Relaxed structures from a DFT study of interstitial H near the interface of amorphous SiO2 on amorphous InGaZnO4 (model 2)

They can include metastable forms and reference structures, such as a clean host or a free molecule. Learned potentials proposed many of the starting structures, and made any amorphous part.

A periodic cell (Ga20HIn20O150Si35Zn20, charge -1), relaxed in r2SCAN:
246
Lattice="11 0 0 0 11 0 0 0 26.7144" pbc="T T T"
O 4.754 3.129 0.008
In 8.451 5.666 0.047
In 0.007 9.018 0.065
O 3.532 9.039 0.135
O 6.971 1.38 0.187
Zn 9.018 1.138 0.267
O 7.257 3.872 0.548
Zn 10.768 3.464 0.653
O 6.76 6.809 0.729
Zn 5.881 0.053 0.942
O 6.811 9.386 0.895
O 9.729 10.513 1.018
Zn 2.672 7.546 1.234
Ga 2.542 10.484 1.157
O 9.763 7.793 1.311
O 3.963 6.226 1.698
O 4.236 0.004 1.817
Zn 2.38 2.495 1.752
O 9.563 2.381 1.872
O 1.465 9.122 1.856
O 1.045 4.043 2.059
O 9.098 5.29 2.087
O 1.631 0.806 2.248
Zn 10.729 6.517 2.331
In 8.502 9.19 2.265
Zn 10.572 0.68 2.471
In 7.892 3.403 2.599
In 5.741 6.619 2.567
O 3.534 3.286 3.013
O 1.487 6.787 2.978
In 2.833 5.204 3.177
O 6.606 1.982 3.405
O 7.468 7.608 3.451
Ga 4.56 10.231 3.49
O 6.756 5.038 3.638
O 8.937 10.778 3.558
Ga 1.624 8.545 3.665
O 3.531 8.725 3.742
In 0.041 3.554 3.795
Ga 8.504 5.959 3.822
O 6.362 10.155 3.77
Zn 4.822 2.355 4.053
Zn 1.909 0.794 4.304
O 0.15 1.604 4.322
Ga 7.371 0.628 4.427
O 9.143 4.059 4.422
O 4.433 6.218 4.417
O 10.058 6.73 4.437
O 3.857 0.593 4.519
O 0.903 9.971 4.644
O 1.521 4.605 5.098
Zn 6.88 8.643 5.111
Zn 10.071 0.053 5.175
Ga 5.727 5.115 5.319
Ga 3.72 7.677 5.457
O 4.569 3.612 5.633
O 1.791 7.742 5.572
O 8.616 1.314 5.667
O 5.026 8.984 5.981
Ga 2.753 3.591 6.134
In 0.242 6.29 6.11
O 6.635 6.713 6.118
O 8.299 9.548 6.089
O 6.154 0.943 6.256
O 2.357 1.772 6.314
In 9.022 3.221 6.417
O 7.037 4.207 6.401
In 4.295 0.038 6.531
Ga 1.078 9.446 6.479
O 3.97 6.643 7.041
O 10.967 10.936 6.958
O 9.543 5.285 7.139
Zn 6.111 2.685 7.249
Zn 7.824 0.378 7.294
Ga 7.726 5.776 7.308
O 2.674 9.864 7.281
Ga 0.867 1.457 7.421
O 10.861 2.99 7.445
O 10.848 8.294 7.448
Zn 5.559 7.722 7.497
Ga 9.034 8.824 7.568
O 2.775 4.09 7.898
O 8.008 2.265 8.134
O 1.047 6.08 8.193
O 8.179 7.39 8.34
Ga 2.943 5.924 8.355
O 4.393 0.61 8.602
Zn 10.976 4.491 8.677
O 8.338 10.113 8.771
Zn 3.304 2.472 8.851
O 5.374 3.062 8.995
O 1.633 1.401 9.104
O 7.149 5.245 9.052
O 5.381 8.721 9.054
Ga 0.626 7.801 9.223
In 3.511 9.71 9.192
O 2.536 7.75 9.56
Ga 8.566 2.696 9.807
O 4.114 5.74 9.819
Ga 8.671 6.17 9.804
Ga 5.613 4.649 9.901
O 0.446 9.56 10.029
Zn 9.792 10.579 10.002
O 9.925 1.506 10.17
O 9.444 4.381 10.156
O 10.289 7.055 10.233
In 7.001 8.967 10.278
In 5.253 1.359 10.423
Ga 0.656 1.994 10.518
O 3.646 2.634 10.833
O 1.002 3.818 10.812
O 7.324 2.152 11.101
Ga 3.635 7.092 11.123
O 3.435 10.583 11.077
O 7.828 7.131 11.154
O 6.045 10.627 11.29
O 8.683 9.752 11.502
Ga 2.704 3.922 11.632
O 5.874 4.747 11.733
In 1.503 10.121 11.73
Zn 10.534 4.667 11.906
O 5.229 7.873 11.87
O 0.863 1.112 12.105
O 2.926 5.692 12.223
In 9.612 7.958 12.221
O 2.629 8.267 12.289
In 7.566 0.39 12.441
Zn 6.909 3.407 12.651
In 6.635 6.429 12.745
O 10.71 6.3 12.846
In 4.314 9.637 12.783
Zn 1.405 7.021 13.153
O 0.216 9.102 13.268
O 2.571 3.42 13.403
O 6.144 1.874 13.464
O 8.051 4.733 13.536
O 10.306 3.433 13.582
O 8.088 7.639 13.78
O 2.359 10.513 13.809
O 8.86 0.618 13.917
In 0.95 2.098 13.903
In 3.433 5.083 14.245
O 5.526 10.532 14.163
O 5.242 6.236 14.388
Si 1.049 9.864 14.471
Si 9.159 4.088 14.563
Si 5.558 1.043 14.736
O 0.097 0.076 15.022
O 2.099 6.478 15.051
O 4.115 1.617 15.214
Si 9.46 10.923 15.207
Si 8.049 8.105 15.327
O 9.002 9.395 15.443
O 8.328 3.017 15.46
O 3.915 8.275 15.462
Si 5.215 7.317 15.636
O 1.624 2.551 15.737
O 9.863 5.04 15.691
O 6.47 8.3 15.676
O 1.324 8.883 15.716
O 6.542 1.184 16.027
Si 2.446 7.766 15.991
Si 3.15 2.499 16.15
O 3.869 4.072 16.158
O 8.482 7.045 16.441
O 9.104 0.738 16.543
Si 7.937 1.851 16.509
O 5.007 6.362 16.926
Si 9.382 5.846 17.017
Si 4.688 4.85 17.404
O 2.575 7.537 17.564
O 3.194 2.061 17.681
O 6.064 4.098 17.652
O 10.574 6.502 17.882
O 7.881 2.39 18.026
O 8.502 4.956 18.042
O 0.801 0.875 18.367
Si 7.423 3.853 18.511
O 3.781 4.822 18.709
Si 2.059 1.852 18.817
Si 2.595 8.001 19.119
O 9.884 9.887 19.139
O 1.42 3.23 19.322
O 3.078 9.52 19.351
Si 10.902 0.124 19.506
Si 10.838 6.764 19.476
O 1.099 7.752 19.642
O 2.971 1.11 19.934
O 3.609 7.086 19.958
O 7.169 3.878 20.091
O 0.095 5.342 20.147
Si 3.764 5.504 20.198
O 9.622 7.535 20.227
O 9.981 1.172 20.337
Si 9.286 9.097 20.474
O 1.022 10.522 20.526
Si 2.62 10.629 20.466
Si 1.104 4.167 20.625
O 5.173 5.336 20.924
O 7.705 9.192 20.866
O 2.544 4.862 21.011
Si 6.42 4.446 21.416
O 9.892 9.963 21.741
Si 9.557 0.607 21.818
O 0.438 3.405 21.823
O 3.263 10.403 21.902
O 7.928 0.59 22.01
H 1.993 1.804 22.165
Si 7.33 10.071 22.213
O 5.799 3.233 22.285
O 7.415 5.366 22.256
O 5.737 9.969 22.322
O 10.349 1.406 22.926
Si 0.837 2.198 23.006
Si 4.415 10.585 23
O 4.801 1.089 23.425
O 8.913 7.26 23.37
O 9.67 4.801 23.457
Si 8.349 5.737 23.526
Si 5.252 2.608 23.653
O 7.917 9.607 23.656
O 1.456 1.069 24.181
O 3.92 3.349 24.256
O 0.744 3.352 24.257
O 0.958 5.926 24.306
O 3.919 9.816 24.322
Si 8.928 8.548 24.353
Si 10.898 4.692 24.478
O 6.425 2.761 24.781
O 3.215 7.283 24.847
O 10.348 9.073 24.836
O 7.582 5.533 24.91
Si 2.043 6.316 25.431
Si 4.009 8.603 25.37
O 5.588 8.243 25.468
Si 1.17 1.226 25.719
Si 3.427 3.475 25.788
O 8.185 8.092 25.761
O 10.298 4.776 26.034
O 2.743 4.921 26.014
O 10.757 1.803 26.278
O 2.369 2.315 26.385
Si 6.351 2.842 26.4
O 1.459 10.77 26.403
Si 6.772 8.153 26.53
O 1.294 7.113 26.629

A periodic cell (Ga20HIn20O150Si35Zn20, charge -1), relaxed in r2SCAN:
246
Lattice="11 0 0 0 11 0 0 0 26.7144" pbc="T T T"
In 8.365 5.724 0.028
O 6.97 1.414 0.114
In 0 9.043 0.075
O 3.538 9.075 0.147
Zn 9.016 1.159 0.205
O 7.242 3.905 0.489
Zn 10.721 3.513 0.596
O 6.705 6.872 0.732
Zn 5.886 0.132 0.94
O 6.806 9.453 0.902
O 9.741 10.562 0.99
Ga 2.551 10.537 1.098
Zn 2.668 7.575 1.219
O 9.764 7.852 1.34
Zn 2.349 2.571 1.689
O 3.957 6.255 1.685
O 4.236 0.061 1.794
O 9.526 2.41 1.766
O 1.458 9.189 1.81
O 1.003 4.088 2.003
O 9.054 5.333 2.055
O 1.63 0.868 2.151
Zn 10.71 6.541 2.332
In 8.495 9.244 2.273
Zn 10.561 0.745 2.431
In 7.881 3.438 2.559
In 5.718 6.674 2.586
O 3.524 3.337 2.942
O 1.487 6.841 2.933
In 2.838 5.256 3.183
O 6.595 2.015 3.366
O 7.463 7.647 3.453
Ga 4.561 10.275 3.464
O 8.93 10.838 3.54
O 6.742 5.071 3.627
Ga 1.626 8.596 3.631
O 3.532 8.768 3.711
In 0.056 3.623 3.789
Ga 8.485 5.986 3.807
O 6.361 10.197 3.758
Zn 4.803 2.407 4.004
O 0.156 1.65 4.236
Zn 1.913 0.842 4.251
Ga 7.353 0.68 4.429
O 9.132 4.069 4.379
O 4.431 6.27 4.413
O 10.066 6.719 4.405
O 3.853 0.638 4.489
O 0.913 10.023 4.609
Zn 10.083 0.112 5.144
O 1.536 4.65 5.068
Zn 6.875 8.687 5.114
Ga 5.724 5.148 5.318
Ga 3.712 7.728 5.455
O 1.783 7.787 5.537
O 4.551 3.657 5.575
O 8.624 1.353 5.65
O 5.024 9.025 5.968
Ga 2.757 3.632 6.131
In 0.236 6.344 6.112
O 6.634 6.737 6.118
O 8.301 9.575 6.091
O 6.166 0.974 6.233
O 2.356 1.813 6.279
In 9.025 3.26 6.399
O 7.029 4.229 6.397
In 4.289 0.091 6.516
Ga 1.079 9.492 6.456
O 10.981 10.987 6.921
O 3.962 6.689 7.032
O 9.536 5.317 7.104
Zn 7.852 0.399 7.288
Zn 6.147 2.694 7.27
Ga 7.722 5.801 7.316
O 2.681 9.89 7.259
Ga 0.883 1.5 7.414
O 10.883 3.038 7.397
O 10.853 8.329 7.425
Zn 5.561 7.753 7.49
Ga 9.033 8.846 7.575
O 2.8 4.135 7.888
O 8.038 2.287 8.124
O 1.044 6.103 8.169
O 8.185 7.407 8.347
Ga 2.952 5.975 8.367
O 4.409 0.621 8.59
Zn 10.976 4.517 8.663
O 8.358 10.137 8.776
Zn 3.328 2.529 8.868
O 5.385 3.072 8.995
O 1.657 1.46 9.086
O 7.172 5.25 9.058
O 5.403 8.733 9.058
Ga 0.64 7.827 9.216
In 3.527 9.712 9.174
O 2.551 7.743 9.536
Ga 8.591 2.705 9.809
O 4.142 5.757 9.82
Ga 8.688 6.183 9.819
Ga 5.636 4.652 9.917
O 0.488 9.593 10.002
Zn 9.813 10.587 10.02
O 9.482 4.393 10.139
O 9.962 1.522 10.156
O 10.3 7.089 10.222
In 7.014 8.954 10.309
In 5.252 1.346 10.435
Ga 0.691 2.015 10.528
O 3.676 2.657 10.847
O 1.045 3.832 10.843
O 7.342 2.158 11.088
O 3.474 10.59 11.058
Ga 3.684 7.074 11.152
O 7.853 7.126 11.182
O 6.076 10.629 11.307
O 8.711 9.745 11.511
Ga 2.742 3.932 11.686
O 5.907 4.747 11.739
In 1.539 10.124 11.723
Zn 10.567 4.67 11.921
O 5.279 7.871 11.886
O 0.909 1.119 12.102
O 3.004 5.686 12.284
In 9.643 7.954 12.252
O 2.668 8.266 12.262
In 7.607 0.405 12.443
Zn 6.928 3.4 12.666
O 10.771 6.311 12.833
In 6.665 6.417 12.792
In 4.351 9.638 12.782
Zn 1.481 6.995 13.173
O 0.268 9.1 13.262
O 2.602 3.41 13.444
O 6.162 1.846 13.455
O 8.105 4.751 13.483
O 10.355 3.472 13.606
O 9.002 0.724 13.813
O 8.148 7.595 13.826
O 2.423 10.497 13.784
In 0.967 2.1 13.915
O 5.551 10.506 14.189
In 3.475 5.027 14.365
O 5.295 6.167 14.448
Si 1.116 9.853 14.461
Si 9.174 4.109 14.558
Si 5.579 1.027 14.745
O 0.161 0.069 15
O 2.145 6.479 15.06
Si 9.515 10.997 15.13
O 4.152 1.63 15.227
O 8.929 9.518 15.325
O 8.268 3.031 15.364
Si 8.148 8.115 15.362
O 4.015 8.197 15.572
O 9.827 5.018 15.748
O 1.417 8.887 15.704
O 1.633 2.497 15.759
Si 5.288 7.194 15.751
O 6.584 8.129 15.804
O 6.591 1.152 16.014
Si 2.506 7.746 16.031
Si 3.156 2.449 16.201
O 3.807 4.024 16.303
O 9.18 0.822 16.465
Si 7.966 1.884 16.459
O 8.883 7.253 16.49
O 5.067 6.225 17.009
Si 9.365 5.836 17.083
O 2.516 7.51 17.599
O 3.16 1.843 17.68
Si 4.557 4.806 17.655
O 5.857 3.891 17.927
O 8.166 5.09 17.864
O 7.952 2.455 17.953
O 10.521 6.151 18.164
O 0.741 0.705 18.422
Si 7.362 3.844 18.523
Si 2.004 1.715 18.798
O 3.561 4.966 18.847
O 1.357 3.125 19.213
Si 2.599 7.885 19.178
O 9.864 9.719 19.286
O 2.904 9.471 19.376
Si 10.847 0.001 19.588
Si 10.876 6.497 19.72
O 1.157 7.465 19.771
O 2.863 1.054 20.008
O 3.737 7.155 19.992
O 7.527 3.788 20.131
O 9.897 1.082 20.36
O 5.468 5.171 20.38
O 0.124 5.087 20.482
O 9.719 7.379 20.473
Si 2.534 10.559 20.518
Si 1.282 3.941 20.618
Si 3.892 5.624 20.6
Si 9.3 8.933 20.637
O 0.937 10.482 20.682
O 7.705 8.993 20.996
O 2.642 4.622 21.074
Si 6.562 4.451 21.272
O 0.932 2.79 21.729
Si 9.385 0.554 21.81
O 7.763 0.497 21.921
O 9.809 9.938 21.871
H 4.09 6.065 22.03
O 3.198 10.385 21.957
O 5.866 3.314 22.206
O 7.38 5.485 22.192
Si 7.245 9.968 22.241
O 5.657 9.842 22.337
O 10.025 1.481 22.965
Si 4.4 10.603 22.986
Si 0.456 2.242 23.148
O 4.847 1.127 23.265
O 9.622 4.955 23.386
O 8.854 7.377 23.381
Si 5.292 2.651 23.536
Si 8.266 5.857 23.477
O 7.832 9.689 23.741
O 1.381 1.202 24.015
O 3.941 3.358 24.151
O 0.496 3.471 24.195
O 0.931 6.014 24.28
Si 8.882 8.637 24.394
O 3.921 9.967 24.392
Si 10.788 4.879 24.471
O 6.437 2.782 24.702
O 3.198 7.394 24.808
O 7.531 5.602 24.869
O 10.307 9.171 24.86
Si 2.056 6.391 25.378
Si 4.008 8.689 25.366
O 5.585 8.32 25.457
Si 1.204 1.274 25.635
Si 3.462 3.532 25.677
O 8.177 8.124 25.802
O 2.769 4.977 25.892
O 10.229 4.893 26.023
O 10.783 1.836 26.181
O 2.37 2.382 26.235
Si 6.355 2.874 26.32
O 1.535 10.823 26.264
Si 6.746 8.222 26.544
O 4.757 3.171 26.634
O 1.301 7.148 26.598

A periodic cell (Ga20HIn20O150Si35Zn20, charge +1), relaxed in HSE06:
246
Lattice="11 0 0 0 11 0 0 0 26.7144" pbc="T T T"
O 6.945 1.386 0.093
In 8.361 5.615 0.085
O 3.543 9.073 0.092
Zn 8.991 1.131 0.208
In 0.062 9.042 0.19
O 7.198 3.876 0.541
Zn 10.714 3.476 0.646
O 6.823 6.896 0.733
O 6.841 9.448 0.929
O 9.755 10.52 0.94
Zn 5.904 0.118 0.992
Ga 2.574 10.541 1.095
Zn 2.728 7.581 1.234
O 9.804 7.835 1.338
O 9.474 2.358 1.73
O 4.033 6.274 1.693
O 4.247 0.006 1.813
Zn 2.331 2.574 1.775
O 1.516 9.182 1.824
O 0.975 4.06 2.043
O 1.634 0.853 2.114
O 9.08 5.295 2.064
In 8.522 9.212 2.295
Zn 10.556 0.754 2.437
Zn 10.746 6.503 2.351
In 7.908 3.398 2.62
In 5.79 6.652 2.593
O 1.546 6.834 2.902
O 3.553 3.364 2.95
In 2.911 5.282 3.21
O 6.605 1.985 3.376
O 7.514 7.621 3.457
Ga 4.582 10.255 3.499
O 8.959 10.816 3.514
O 6.787 5.058 3.64
Ga 1.671 8.572 3.66
O 3.563 8.748 3.727
Ga 8.529 5.949 3.822
O 6.384 10.177 3.769
In 0.123 3.634 3.884
Zn 4.811 2.398 4.027
O 0.175 1.642 4.203
Zn 1.923 0.818 4.304
Ga 7.364 0.656 4.447
O 9.168 4.035 4.378
O 4.484 6.269 4.412
O 10.127 6.66 4.389
O 3.875 0.619 4.516
O 0.941 10.001 4.614
Zn 10.098 0.088 5.147
O 1.588 4.667 5.08
Zn 6.913 8.666 5.136
Ga 5.759 5.141 5.334
Ga 3.747 7.715 5.469
O 1.814 7.774 5.532
O 8.644 1.336 5.639
O 4.58 3.665 5.577
O 5.059 9.008 5.973
Ga 2.795 3.636 6.147
In 0.267 6.359 6.133
O 6.662 6.716 6.129
O 8.358 9.557 6.085
O 6.198 0.954 6.245
O 2.346 1.834 6.25
In 9.031 3.237 6.404
O 7.063 4.214 6.405
In 4.346 0.052 6.535
Ga 1.117 9.494 6.471
O 0.025 10.988 6.91
O 3.981 6.676 7.033
O 9.565 5.309 7.072
Zn 7.892 0.385 7.299
Zn 6.184 2.682 7.291
Ga 7.757 5.786 7.322
O 2.724 9.877 7.262
Ga 0.901 1.51 7.41
O 10.888 3.034 7.37
O 10.895 8.329 7.433
Zn 5.576 7.729 7.508
Ga 9.069 8.831 7.58
O 2.835 4.13 7.899
O 8.069 2.271 8.133
O 1.068 6.096 8.17
O 8.232 7.386 8.333
Ga 2.974 5.967 8.374
O 4.426 0.619 8.592
Zn 10.956 4.525 8.625
O 8.39 10.111 8.777
Zn 3.343 2.524 8.891
O 5.42 3.069 9.013
O 1.662 1.476 9.081
O 7.193 5.258 9.061
O 5.439 8.75 9.053
Ga 0.665 7.821 9.235
In 3.559 9.704 9.181
O 2.573 7.739 9.54
Ga 8.617 2.694 9.82
O 4.178 5.766 9.813
Ga 8.706 6.188 9.823
Ga 5.661 4.657 9.922
O 0.506 9.574 10.041
Zn 9.832 10.568 10.035
O 9.5 4.389 10.126
O 9.975 1.505 10.171
O 10.318 7.083 10.228
In 7.031 8.965 10.313
In 5.295 1.353 10.416
Ga 0.701 1.986 10.538
O 3.719 2.643 10.861
O 1.056 3.786 10.892
O 7.37 2.154 11.103
Ga 3.696 7.067 11.147
O 3.481 10.559 11.058
O 7.87 7.137 11.179
O 6.1 10.643 11.292
O 8.719 9.736 11.525
Ga 2.752 3.889 11.695
O 5.943 4.753 11.745
In 1.566 10.101 11.746
Zn 10.591 4.666 11.924
O 5.292 7.866 11.876
O 0.928 1.09 12.114
O 3.004 5.663 12.25
In 9.647 7.948 12.251
O 2.697 8.248 12.274
In 7.625 0.399 12.441
Zn 6.929 3.39 12.68
O 10.769 6.31 12.83
In 6.683 6.423 12.776
In 4.381 9.633 12.752
Zn 1.453 7.047 13.187
O 0.304 9.052 13.299
O 6.203 1.823 13.486
O 2.619 3.413 13.467
O 10.347 3.444 13.618
O 8.084 4.716 13.567
O 8.157 7.577 13.834
O 2.441 10.466 13.796
O 8.953 0.656 13.881
In 0.967 2.103 13.896
O 5.591 10.467 14.165
In 3.471 5.09 14.276
O 5.282 6.224 14.418
Si 1.136 9.844 14.483
Si 9.183 4.069 14.591
Si 5.624 0.973 14.746
O 0.166 0.054 14.998
O 2.178 6.505 15.086
O 4.179 1.534 15.227
Si 9.53 10.938 15.166
Si 8.167 8.079 15.37
O 9.016 9.436 15.38
O 8.329 2.991 15.453
O 4.031 8.233 15.631
O 1.66 2.437 15.741
Si 5.304 7.237 15.716
O 9.873 4.98 15.765
O 6.602 8.153 15.806
O 1.438 8.909 15.757
O 6.609 1.112 16.038
Si 3.188 2.408 16.127
Si 2.526 7.768 16.058
O 3.889 3.984 16.153
O 9.19 0.74 16.518
Si 7.99 1.814 16.496
O 8.818 7.167 16.513
O 5.099 6.219 16.959
Si 9.407 5.794 17.086
Si 4.668 4.739 17.42
O 2.548 7.514 17.639
O 3.21 1.958 17.668
O 5.941 3.891 17.838
O 8.292 5.003 17.949
O 7.954 2.368 18.012
O 10.569 6.175 18.148
O 0.788 0.777 18.369
Si 7.407 3.788 18.515
O 3.662 4.817 18.654
Si 2.05 1.77 18.762
O 1.409 3.171 19.249
Si 2.584 7.905 19.202
O 9.889 9.78 19.207
Si 10.878 0.056 19.503
O 3.002 9.437 19.48
Si 10.865 6.54 19.699
O 1.138 7.52 19.79
O 2.902 1.069 19.953
O 3.652 7.027 20.017
O 7.338 3.813 20.126
Si 3.801 5.437 20.148
O 9.939 1.137 20.285
O 9.698 7.436 20.417
O 0.127 5.138 20.491
Si 9.296 8.997 20.531
Si 2.551 10.603 20.512
Si 1.26 3.981 20.639
O 0.951 10.509 20.599
O 5.25 5.226 20.754
O 7.696 9.082 20.848
O 2.65 4.727 21.022
Si 6.467 4.388 21.358
Si 9.387 0.609 21.712
O 7.767 0.57 21.783
O 0.979 2.857 21.771
O 9.8 9.982 21.801
O 3.127 10.506 21.995
O 5.607 9.951 22.136
Si 7.194 10.061 22.061
O 5.829 3.189 22.229
O 7.336 5.378 22.262
O 10.019 1.506 22.89
Si 4.39 10.605 22.967
Si 0.442 2.254 23.155
O 8.723 7.396 23.284
O 4.855 1.076 23.424
O 9.632 5.021 23.416
Si 8.239 5.843 23.5
Si 5.277 2.614 23.61
O 7.744 9.752 23.58
H 10.812 9.455 23.94
O 1.317 1.174 24.015
O 3.926 3.357 24.17
O 0.457 3.466 24.206
O 0.943 6.002 24.305
Si 8.7 8.661 24.252
O 3.963 9.817 24.294
Si 10.785 4.882 24.511
O 6.433 2.831 24.737
O 10.237 9.182 24.665
O 3.264 7.302 24.808
O 7.557 5.683 24.92
Si 2.078 6.365 25.401
Si 4.054 8.62 25.354
O 5.633 8.281 25.479
Si 1.179 1.258 25.648
Si 3.438 3.499 25.702
O 8.213 8.316 25.746
O 2.741 4.941 25.931
O 10.232 4.876 26.05
O 10.764 1.817 26.175
O 2.355 2.34 26.215
O 1.501 10.778 26.241
Si 6.329 2.851 26.359
O 4.729 3.129 26.65
O 1.333 7.205 26.568
Si 6.804 8.243 26.558

A periodic cell (Ga20HIn20O150Si35Zn20, net moment 1 μB), relaxed in HSE06:
246
Lattice="11 0 0 0 11 0 0 0 26.7144" pbc="T T T"
O 6.955 1.393 0.126
In 8.345 5.68 0.051
In 0.003 9.035 0.078
O 3.536 9.064 0.123
Zn 9.014 1.137 0.205
O 7.226 3.887 0.529
Zn 10.707 3.501 0.623
O 6.727 6.864 0.733
Zn 5.881 0.092 0.94
O 6.825 9.432 0.912
O 9.754 10.547 0.985
Ga 2.549 10.533 1.104
Zn 2.69 7.577 1.23
O 9.789 7.854 1.35
O 9.495 2.385 1.747
Zn 2.335 2.579 1.732
O 3.989 6.269 1.713
O 4.235 0.022 1.801
O 1.473 9.178 1.81
O 0.979 4.074 2.031
O 9.056 5.325 2.057
O 1.639 0.862 2.152
Zn 10.731 6.53 2.331
In 8.52 9.232 2.271
Zn 10.561 0.751 2.429
In 7.904 3.424 2.594
In 5.752 6.66 2.595
O 1.512 6.837 2.941
O 3.515 3.355 2.973
In 2.873 5.277 3.206
O 6.606 2.024 3.392
O 7.479 7.643 3.453
Ga 4.561 10.274 3.484
O 8.931 10.818 3.536
O 6.767 5.074 3.644
Ga 1.641 8.593 3.636
O 3.536 8.77 3.733
In 0.094 3.63 3.843
Ga 8.505 5.982 3.802
O 6.356 10.198 3.776
Zn 4.805 2.411 4.022
O 0.159 1.651 4.223
Zn 1.913 0.828 4.264
Ga 7.362 0.669 4.423
O 9.157 4.053 4.376
O 4.454 6.275 4.423
O 10.087 6.693 4.405
O 3.86 0.635 4.511
O 0.923 10.014 4.614
Zn 10.09 0.112 5.142
O 1.553 4.662 5.088
Zn 6.886 8.686 5.119
Ga 5.744 5.153 5.329
Ga 3.72 7.728 5.463
O 1.79 7.791 5.545
O 8.621 1.343 5.646
O 4.567 3.674 5.588
O 5.033 9.019 5.979
Ga 2.777 3.641 6.142
In 0.253 6.359 6.111
O 6.64 6.726 6.138
O 8.31 9.568 6.108
O 6.168 0.969 6.259
O 2.349 1.835 6.275
In 9.015 3.244 6.389
O 7.05 4.225 6.406
In 4.313 0.072 6.526
Ga 1.099 9.498 6.463
O 0.003 10.99 6.914
O 3.953 6.698 7.041
O 9.55 5.315 7.086
Zn 7.857 0.386 7.287
Zn 6.162 2.694 7.28
Ga 7.739 5.794 7.321
O 2.698 9.895 7.271
Ga 0.885 1.511 7.405
O 10.862 3.028 7.379
O 10.873 8.341 7.442
Zn 5.556 7.746 7.499
Ga 9.051 8.839 7.581
O 2.815 4.135 7.898
O 8.051 2.277 8.133
O 1.049 6.106 8.168
O 8.217 7.393 8.341
Ga 2.953 5.97 8.37
O 4.407 0.623 8.599
Zn 10.924 4.539 8.601
O 8.371 10.118 8.788
Zn 3.323 2.524 8.882
O 5.404 3.077 9.01
O 1.64 1.479 9.085
O 7.175 5.266 9.064
O 5.42 8.744 9.063
Ga 0.645 7.826 9.228
In 3.545 9.708 9.176
O 2.553 7.747 9.549
Ga 8.6 2.702 9.813
O 4.153 5.767 9.817
Ga 8.69 6.194 9.821
Ga 5.642 4.664 9.918
O 0.484 9.576 10.047
Zn 9.819 10.579 10.032
O 9.484 4.396 10.129
O 9.953 1.513 10.189
O 10.304 7.086 10.233
In 7.028 8.979 10.297
In 5.284 1.36 10.407
Ga 0.683 1.993 10.538
O 3.704 2.643 10.857
O 1.042 3.788 10.907
O 7.354 2.162 11.102
Ga 3.674 7.074 11.146
O 3.468 10.556 11.06
O 7.854 7.148 11.177
O 6.089 10.65 11.291
O 8.708 9.745 11.529
Ga 2.743 3.893 11.692
O 5.925 4.758 11.743
In 1.552 10.101 11.744
Zn 10.573 4.675 11.917
O 5.269 7.865 11.887
O 0.915 1.092 12.112
In 9.636 7.955 12.246
O 2.987 5.667 12.254
O 2.678 8.251 12.281
In 7.615 0.408 12.437
Zn 6.915 3.396 12.676
O 10.752 6.314 12.834
In 6.669 6.43 12.769
In 4.368 9.637 12.754
Zn 1.439 7.041 13.185
O 0.288 9.058 13.3
O 6.19 1.831 13.489
O 2.62 3.409 13.464
O 10.337 3.449 13.617
O 8.074 4.721 13.559
O 8.145 7.58 13.831
O 2.428 10.472 13.796
O 8.948 0.668 13.873
In 0.959 2.109 13.889
O 5.576 10.475 14.169
In 3.466 5.085 14.276
O 5.279 6.212 14.419
Si 1.123 9.847 14.481
Si 9.172 4.075 14.588
Si 5.61 0.981 14.749
O 0.154 0.055 15.001
O 2.168 6.501 15.079
O 4.165 1.54 15.231
Si 9.517 10.948 15.162
O 8.313 2.998 15.446
Si 8.159 8.083 15.366
O 8.991 9.451 15.369
O 4.026 8.226 15.613
O 1.643 2.445 15.734
Si 5.297 7.23 15.714
O 9.861 4.986 15.761
O 6.595 8.145 15.807
O 1.433 8.906 15.75
O 6.596 1.122 16.04
Si 2.521 7.764 16.048
Si 3.168 2.41 16.133
O 3.87 3.986 16.16
O 9.177 0.75 16.512
Si 7.979 1.825 16.496
O 8.831 7.182 16.503
O 5.09 6.216 16.958
Si 9.398 5.801 17.084
Si 4.655 4.738 17.427
O 2.554 7.505 17.624
O 3.183 1.951 17.667
O 5.928 3.885 17.834
O 8.261 5.021 17.923
O 7.951 2.384 18.009
O 10.556 6.161 18.153
O 0.77 0.781 18.408
Si 7.396 3.801 18.514
O 3.658 4.822 18.664
Si 2.041 1.765 18.785
Si 2.583 7.908 19.188
O 9.895 9.772 19.248
O 1.422 3.175 19.268
O 2.997 9.444 19.44
Si 10.878 0.049 19.559
Si 10.863 6.538 19.704
O 1.138 7.517 19.76
O 2.92 1.068 19.955
O 3.655 7.04 20.006
O 7.34 3.839 20.119
Si 3.806 5.451 20.157
O 9.942 1.129 20.342
O 9.705 7.425 20.425
O 0.137 5.139 20.492
Si 2.581 10.594 20.511
Si 9.314 8.988 20.589
O 0.985 10.512 20.625
Si 1.272 3.988 20.658
O 5.26 5.246 20.75
O 2.66 4.743 21.033
O 7.725 9.049 20.951
Si 6.493 4.434 21.366
Si 9.415 0.586 21.782
O 0.999 2.871 21.791
O 9.843 9.977 21.82
O 7.797 0.53 21.893
O 3.232 10.463 21.952
O 5.871 3.239 22.25
O 7.373 5.45 22.223
Si 7.277 10.003 22.216
O 5.688 9.869 22.308
H 1.242 8.332 22.68
O 10.055 1.513 22.93
Si 4.431 10.591 23
Si 0.471 2.264 23.181
O 4.881 1.091 23.37
O 9.633 4.983 23.402
O 8.819 7.386 23.363
Si 8.268 5.862 23.499
Si 5.308 2.617 23.607
O 7.877 9.716 23.704
O 1.388 1.217 24.028
O 3.955 3.349 24.174
O 0.473 3.474 24.232
O 0.95 5.991 24.3
O 3.923 9.887 24.347
Si 8.886 8.639 24.385
Si 10.781 4.888 24.506
O 6.456 2.796 24.745
O 3.233 7.338 24.803
O 7.537 5.606 24.884
O 10.319 9.136 24.855
Si 2.074 6.37 25.399
Si 4.019 8.648 25.364
O 5.598 8.304 25.467
Si 1.209 1.274 25.653
Si 3.467 3.515 25.703
O 8.176 8.145 25.786
O 2.784 4.959 25.91
O 10.216 4.898 26.044
O 10.79 1.829 26.187
O 2.373 2.375 26.245
O 1.546 10.821 26.264
Si 6.353 2.854 26.364
Si 6.762 8.212 26.549
O 1.328 7.144 26.6
O 4.755 3.147 26.656
